Relaxed structures from a DFT study of P at the Σ3 (111)[1-10] symmetric tilt grain boundary in fcc Ir

They can include metastable forms and reference structures, such as a clean host or a free molecule. Learned potentials proposed many of the starting structures, and made any amorphous part.

A slab (144 Ir and 1 P atoms), relaxed in r2SCAN with the first 12 atoms held:
145
Lattice="8.1564 -4.7091 0 8.1564 4.7091 0 0 0 37.32" pbc="T T F"
Ir 6.118 -3.532 19.77
Ir 8.836 -3.532 19.77
Ir 2.04 -1.178 19.77
Ir 4.759 -1.178 19.77
Ir 7.477 -1.178 19.77
Ir 10.196 -1.178 19.77
Ir 12.915 -1.178 19.77
Ir 3.399 1.177 19.77
Ir 6.118 1.177 19.77
Ir 8.837 1.177 19.77
Ir 11.556 1.177 19.77
Ir 7.477 3.531 19.77
P 2.039 0.392 4.759
Ir 8.813 -3.518 6.409
Ir 3.423 1.191 6.408
Ir 10.196 3.503 6.408
Ir 6.122 -3.532 6.511
Ir 4.8 -1.202 6.499
Ir 7.479 -1.181 6.511
Ir 12.912 -1.181 6.512
Ir 10.196 -1.13 6.5
Ir 6.112 1.177 6.511
Ir 8.838 1.181 6.512
Ir 11.553 1.182 6.511
Ir 7.436 3.508 6.5
Ir 10.194 -2.755 8.655
Ir 4.755 -2.743 8.674
Ir 7.468 -2.742 8.7
Ir 0.686 -0.387 8.655
Ir 3.39 -0.388 8.655
Ir 6.112 -0.392 8.674
Ir 8.837 -0.396 8.674
Ir 11.551 -0.395 8.674
Ir 14.277 -0.392 8.674
Ir 4.764 1.967 8.699
Ir 7.477 1.967 8.674
Ir 10.195 1.954 8.699
Ir 7.477 -4.316 10.876
Ir 6.106 -1.956 10.897
Ir 8.836 -1.963 10.876
Ir 11.556 -1.964 10.875
Ir 2.039 0.392 10.867
Ir 4.758 0.394 10.876
Ir 7.477 0.392 10.88
Ir 10.195 0.38 10.898
Ir 12.915 0.392 10.88
Ir 8.838 2.747 10.875
Ir 11.554 2.746 10.876
Ir 6.127 2.753 10.898
Ir 6.12 -3.534 13.111
Ir 8.839 -3.533 13.107
Ir 2.039 -1.175 13.106
Ir 4.76 -1.179 13.106
Ir 7.479 -1.179 13.111
Ir 10.196 -1.176 13.106
Ir 12.912 -1.179 13.111
Ir 3.397 1.176 13.106
Ir 6.116 1.176 13.11
Ir 8.837 1.18 13.111
Ir 11.555 1.179 13.11
Ir 7.476 3.53 13.106
Ir 4.758 -2.747 15.332
Ir 7.477 -2.747 15.333
Ir 10.195 -2.747 15.33
Ir 0.68 -0.392 15.33
Ir 3.398 -0.392 15.33
Ir 6.117 -0.393 15.332
Ir 8.836 -0.392 15.332
Ir 11.554 -0.392 15.333
Ir 14.273 -0.393 15.332
Ir 4.757 1.962 15.333
Ir 7.476 1.962 15.333
Ir 10.195 1.963 15.333
Ir 7.477 -4.317 17.541
Ir 3.398 -1.961 17.541
Ir 6.117 -1.962 17.543
Ir 8.836 -1.963 17.541
Ir 11.554 -1.963 17.541
Ir 2.039 0.393 17.548
Ir 4.757 0.393 17.541
Ir 7.477 0.392 17.54
Ir 10.195 0.392 17.543
Ir 12.914 0.392 17.54
Ir 6.117 2.747 17.543
Ir 8.836 2.748 17.541
Ir 7.475 -4.315 22.001
Ir 3.397 -1.961 22.001
Ir 6.115 -1.961 22.002
Ir 8.834 -1.961 22.001
Ir 11.553 -1.961 22.001
Ir 2.037 0.394 22.002
Ir 4.756 0.394 22.001
Ir 7.475 0.393 22.001
Ir 10.194 0.393 22.002
Ir 12.913 0.393 22.001
Ir 6.116 2.748 22.002
Ir 8.835 2.748 22.001
Ir 4.757 -2.746 24.211
Ir 7.476 -2.746 24.211
Ir 10.194 -2.746 24.211
Ir 0.678 -0.392 24.211
Ir 3.397 -0.392 24.211
Ir 6.116 -0.392 24.211
Ir 8.835 -0.392 24.211
Ir 11.554 -0.392 24.211
Ir 14.272 -0.392 24.211
Ir 4.756 1.963 24.211
Ir 7.475 1.963 24.211
Ir 10.194 1.963 24.211
Ir 6.118 -3.532 26.442
Ir 8.837 -3.532 26.442
Ir 2.039 -1.177 26.442
Ir 4.758 -1.177 26.442
Ir 7.477 -1.177 26.442
Ir 10.196 -1.177 26.442
Ir 12.915 -1.177 26.442
Ir 3.399 1.177 26.442
Ir 6.118 1.177 26.442
Ir 8.836 1.177 26.442
Ir 11.555 1.177 26.442
Ir 7.477 3.532 26.442
Ir 7.476 -4.316 28.649
Ir 3.398 -1.961 28.649
Ir 6.117 -1.961 28.649
Ir 8.835 -1.961 28.649
Ir 11.554 -1.962 28.649
Ir 2.038 0.393 28.649
Ir 4.757 0.393 28.649
Ir 7.476 0.393 28.649
Ir 10.195 0.393 28.649
Ir 12.914 0.393 28.649
Ir 6.117 2.748 28.649
Ir 8.835 2.748 28.649
Ir 4.757 -2.746 30.82
Ir 7.476 -2.747 30.82
Ir 10.195 -2.746 30.82
Ir 0.679 -0.392 30.82
Ir 3.398 -0.392 30.82
Ir 6.117 -0.392 30.82
Ir 8.836 -0.392 30.82
Ir 11.554 -0.392 30.82
Ir 14.273 -0.392 30.82
Ir 4.757 1.963 30.82
Ir 7.476 1.963 30.82
Ir 10.195 1.963 30.82

A slab (143 Ir and 1 P atoms), relaxed in r2SCAN with the first 12 atoms held:
144
Lattice="8.1564 -4.7091 0 8.1564 4.7091 0 0 0 37.32" pbc="T T F"
Ir 6.118 -3.532 19.77
Ir 8.836 -3.532 19.77
Ir 2.04 -1.178 19.77
Ir 4.759 -1.178 19.77
Ir 7.477 -1.178 19.77
Ir 10.196 -1.178 19.77
Ir 12.915 -1.178 19.77
Ir 3.399 1.177 19.77
Ir 6.118 1.177 19.77
Ir 8.837 1.177 19.77
Ir 11.556 1.177 19.77
Ir 7.477 3.531 19.77
P 8.65 -3.158 6.544
Ir 4.774 -1.184 6.498
Ir 10.185 -1.191 6.487
Ir 12.898 -1.166 6.497
Ir 7.454 -1.1 6.493
Ir 3.465 1.159 6.509
Ir 6.099 1.231 6.497
Ir 8.844 1.182 6.502
Ir 11.554 1.189 6.496
Ir 14.276 1.162 6.49
Ir 7.471 3.5 6.513
Ir 10.22 3.508 6.515
Ir 7.501 -2.763 8.648
Ir 10.188 -2.765 8.653
Ir 4.77 -2.743 8.681
Ir 3.395 -0.395 8.66
Ir 6.11 -0.394 8.686
Ir 8.845 -0.395 8.684
Ir 11.562 -0.401 8.673
Ir 14.284 -0.394 8.663
Ir 4.759 1.971 8.69
Ir 7.489 1.953 8.682
Ir 10.194 1.954 8.679
Ir 8.847 4.304 8.672
Ir 7.476 -4.313 10.874
Ir 6.11 -1.956 10.902
Ir 8.835 -1.963 10.879
Ir 11.561 -1.959 10.893
Ir 2.044 0.393 10.875
Ir 4.756 0.397 10.881
Ir 7.474 0.387 10.877
Ir 10.204 0.387 10.877
Ir 12.918 0.397 10.876
Ir 6.125 2.746 10.878
Ir 8.838 2.74 10.895
Ir 11.553 2.744 10.878
Ir 6.119 -3.534 13.108
Ir 8.838 -3.533 13.102
Ir 2.041 -1.177 13.109
Ir 4.759 -1.177 13.108
Ir 7.482 -1.179 13.11
Ir 10.194 -1.179 13.111
Ir 12.912 -1.18 13.1
Ir 3.398 1.177 13.111
Ir 6.119 1.178 13.113
Ir 8.838 1.182 13.098
Ir 11.557 1.177 13.113
Ir 7.479 3.536 13.109
Ir 4.759 -2.747 15.335
Ir 7.478 -2.748 15.332
Ir 10.194 -2.748 15.334
Ir 0.681 -0.391 15.334
Ir 3.403 -0.395 15.327
Ir 6.118 -0.393 15.332
Ir 8.837 -0.39 15.331
Ir 11.556 -0.393 15.331
Ir 14.271 -0.395 15.328
Ir 4.758 1.963 15.334
Ir 7.478 1.962 15.33
Ir 10.195 1.961 15.332
Ir 7.478 -4.317 17.542
Ir 3.399 -1.962 17.541
Ir 6.119 -1.963 17.541
Ir 8.837 -1.964 17.543
Ir 11.556 -1.963 17.541
Ir 2.04 0.391 17.542
Ir 4.758 0.392 17.541
Ir 7.478 0.391 17.54
Ir 10.197 0.391 17.541
Ir 12.916 0.392 17.54
Ir 6.119 2.747 17.541
Ir 8.837 2.746 17.541
Ir 7.475 -4.316 22.001
Ir 3.397 -1.961 22.002
Ir 6.115 -1.961 22.002
Ir 8.834 -1.962 22.002
Ir 11.553 -1.961 22.002
Ir 2.037 0.394 22.001
Ir 4.756 0.393 22.002
Ir 7.475 0.393 22.001
Ir 10.194 0.393 22.001
Ir 12.912 0.393 22.001
Ir 6.115 2.748 22.002
Ir 8.834 2.748 22.002
Ir 4.756 -2.746 24.211
Ir 7.475 -2.746 24.211
Ir 10.194 -2.746 24.211
Ir 0.678 -0.392 24.211
Ir 3.397 -0.392 24.211
Ir 6.115 -0.392 24.211
Ir 8.834 -0.392 24.211
Ir 11.553 -0.392 24.211
Ir 14.272 -0.392 24.211
Ir 4.756 1.963 24.211
Ir 7.475 1.963 24.211
Ir 10.194 1.963 24.211
Ir 6.117 -3.532 26.442
Ir 8.836 -3.532 26.442
Ir 2.039 -1.177 26.442
Ir 4.758 -1.177 26.442
Ir 7.476 -1.177 26.442
Ir 10.195 -1.177 26.442
Ir 12.914 -1.177 26.442
Ir 3.398 1.177 26.442
Ir 6.117 1.177 26.442
Ir 8.836 1.177 26.442
Ir 11.555 1.177 26.442
Ir 7.476 3.532 26.442
Ir 7.475 -4.316 28.649
Ir 3.397 -1.961 28.649
Ir 6.116 -1.961 28.649
Ir 8.835 -1.961 28.649
Ir 11.553 -1.961 28.649
Ir 2.037 0.393 28.649
Ir 4.756 0.393 28.649
Ir 7.475 0.393 28.649
Ir 10.194 0.393 28.649
Ir 12.913 0.393 28.649
Ir 6.116 2.748 28.649
Ir 8.835 2.748 28.649
Ir 4.757 -2.747 30.82
Ir 7.475 -2.746 30.82
Ir 10.194 -2.747 30.82
Ir 0.678 -0.392 30.82
Ir 3.397 -0.392 30.82
Ir 6.116 -0.392 30.82
Ir 8.835 -0.392 30.82
Ir 11.554 -0.392 30.82
Ir 14.272 -0.392 30.82
Ir 4.756 1.963 30.82
Ir 7.476 1.963 30.82
Ir 10.194 1.963 30.82

A slab (143 Ir and 1 P atoms), relaxed in r2SCAN with the first 12 atoms held:
144
Lattice="8.1564 -4.7091 0 8.1564 4.7091 0 0 0 37.32" pbc="T T F"
Ir 6.118 -3.532 19.77
Ir 8.836 -3.532 19.77
Ir 2.04 -1.178 19.77
Ir 4.759 -1.178 19.77
Ir 7.477 -1.178 19.77
Ir 10.196 -1.178 19.77
Ir 12.915 -1.178 19.77
Ir 3.399 1.177 19.77
Ir 6.118 1.177 19.77
Ir 8.837 1.177 19.77
Ir 11.556 1.177 19.77
Ir 7.477 3.531 19.77
Ir 4.755 -1.176 6.506
Ir 7.462 -1.164 6.532
Ir 10.207 -1.166 6.532
Ir 12.915 -1.177 6.504
Ir 3.415 1.184 6.532
Ir 6.114 1.177 6.504
Ir 8.836 1.176 6.504
Ir 11.553 1.179 6.503
Ir 14.255 1.183 6.532
Ir 7.472 3.516 6.532
Ir 10.198 3.514 6.532
Ir 7.505 -2.764 8.636
Ir 10.164 -2.764 8.637
Ir 0.678 -0.357 8.637
Ir 4.758 -2.736 8.684
Ir 3.375 -0.38 8.67
Ir 6.107 -0.399 8.684
Ir 8.835 -0.417 8.67
Ir 11.564 -0.399 8.684
Ir 14.294 -0.38 8.67
Ir 4.756 1.976 8.683
Ir 7.487 1.957 8.684
Ir 10.182 1.956 8.683
Ir 7.48 -4.315 10.879
Ir 6.115 -1.961 10.885
Ir 8.836 -1.966 10.879
Ir 11.556 -1.962 10.885
Ir 2.035 0.395 10.88
Ir 4.755 0.398 10.876
Ir 7.473 0.388 10.877
Ir 10.198 0.388 10.877
Ir 12.916 0.398 10.877
Ir 6.122 2.747 10.877
Ir 8.836 2.746 10.885
Ir 11.548 2.746 10.876
Ir 6.12 -3.533 13.111
Ir 8.837 -3.532 13.102
Ir 2.039 -1.176 13.111
Ir 4.763 -1.181 13.098
Ir 7.478 -1.179 13.111
Ir 10.194 -1.179 13.111
Ir 12.91 -1.181 13.098
Ir 3.397 1.176 13.111
Ir 6.118 1.177 13.112
Ir 8.837 1.182 13.098
Ir 11.555 1.176 13.112
Ir 7.477 3.533 13.111
Ir 4.758 -2.747 15.33
Ir 7.478 -2.748 15.334
Ir 10.194 -2.748 15.335
Ir 0.679 -0.391 15.335
Ir 3.4 -0.393 15.329
Ir 6.117 -0.393 15.33
Ir 8.836 -0.39 15.33
Ir 11.554 -0.393 15.33
Ir 14.272 -0.394 15.33
Ir 4.757 1.962 15.33
Ir 7.476 1.963 15.33
Ir 10.195 1.963 15.33
Ir 7.477 -4.316 17.543
Ir 3.398 -1.962 17.54
Ir 6.117 -1.962 17.541
Ir 8.836 -1.963 17.543
Ir 11.555 -1.962 17.541
Ir 2.038 0.393 17.543
Ir 4.758 0.393 17.54
Ir 7.476 0.392 17.54
Ir 10.196 0.392 17.54
Ir 12.914 0.393 17.54
Ir 6.117 2.747 17.54
Ir 8.836 2.747 17.541
Ir 3.397 -1.962 22.001
Ir 6.116 -1.962 22.001
Ir 8.834 -1.96 22.003
Ir 11.552 -1.962 22.001
Ir 2.038 0.393 22.004
Ir 4.757 0.393 22.001
Ir 7.475 0.394 22.001
Ir 10.194 0.394 22
Ir 12.912 0.393 22.001
Ir 15.63 0.393 22.003
Ir 6.115 2.748 22.001
Ir 8.834 2.749 22.001
Ir 4.758 -2.748 24.209
Ir 7.477 -2.747 24.213
Ir 10.192 -2.747 24.214
Ir 0.678 -0.389 24.214
Ir 3.399 -0.393 24.213
Ir 6.118 -0.393 24.209
Ir 8.835 -0.389 24.214
Ir 11.551 -0.393 24.209
Ir 14.27 -0.393 24.214
Ir 4.754 1.962 24.209
Ir 7.475 1.966 24.209
Ir 10.194 1.965 24.209
Ir 6.118 -3.531 26.446
Ir 4.746 -1.171 26.426
Ir 7.476 -1.179 26.446
Ir 10.196 -1.179 26.447
Ir 12.924 -1.171 26.425
Ir 3.398 1.179 26.446
Ir 6.117 1.177 26.442
Ir 8.835 1.165 26.425
Ir 11.555 1.177 26.442
Ir 7.478 3.532 26.447
Ir 10.194 3.531 26.446
Ir 8.836 -3.532 26.455
Ir 3.394 -1.958 28.649
Ir 6.109 -1.957 28.622
Ir 11.56 -1.957 28.623
Ir 4.752 0.393 28.649
Ir 7.477 0.389 28.649
Ir 10.191 0.39 28.649
Ir 12.917 0.394 28.649
Ir 8.834 2.739 28.623
Ir 6.117 2.752 28.649
Ir 7.482 -4.311 28.668
Ir 8.834 -1.97 28.668
Ir 2.03 0.397 28.668
Ir 4.761 -2.747 30.812
Ir 3.439 -0.416 30.824
Ir 6.119 -0.396 30.812
Ir 11.552 -0.396 30.811
Ir 14.232 -0.416 30.823
Ir 8.835 -0.344 30.823
Ir 4.752 1.962 30.812
Ir 7.478 1.966 30.811
Ir 10.192 1.967 30.812
Ir 7.452 -2.733 30.913
Ir 10.22 -2.732 30.914
Ir 8.835 4.288 30.914
P 8.835 -3.532 32.563
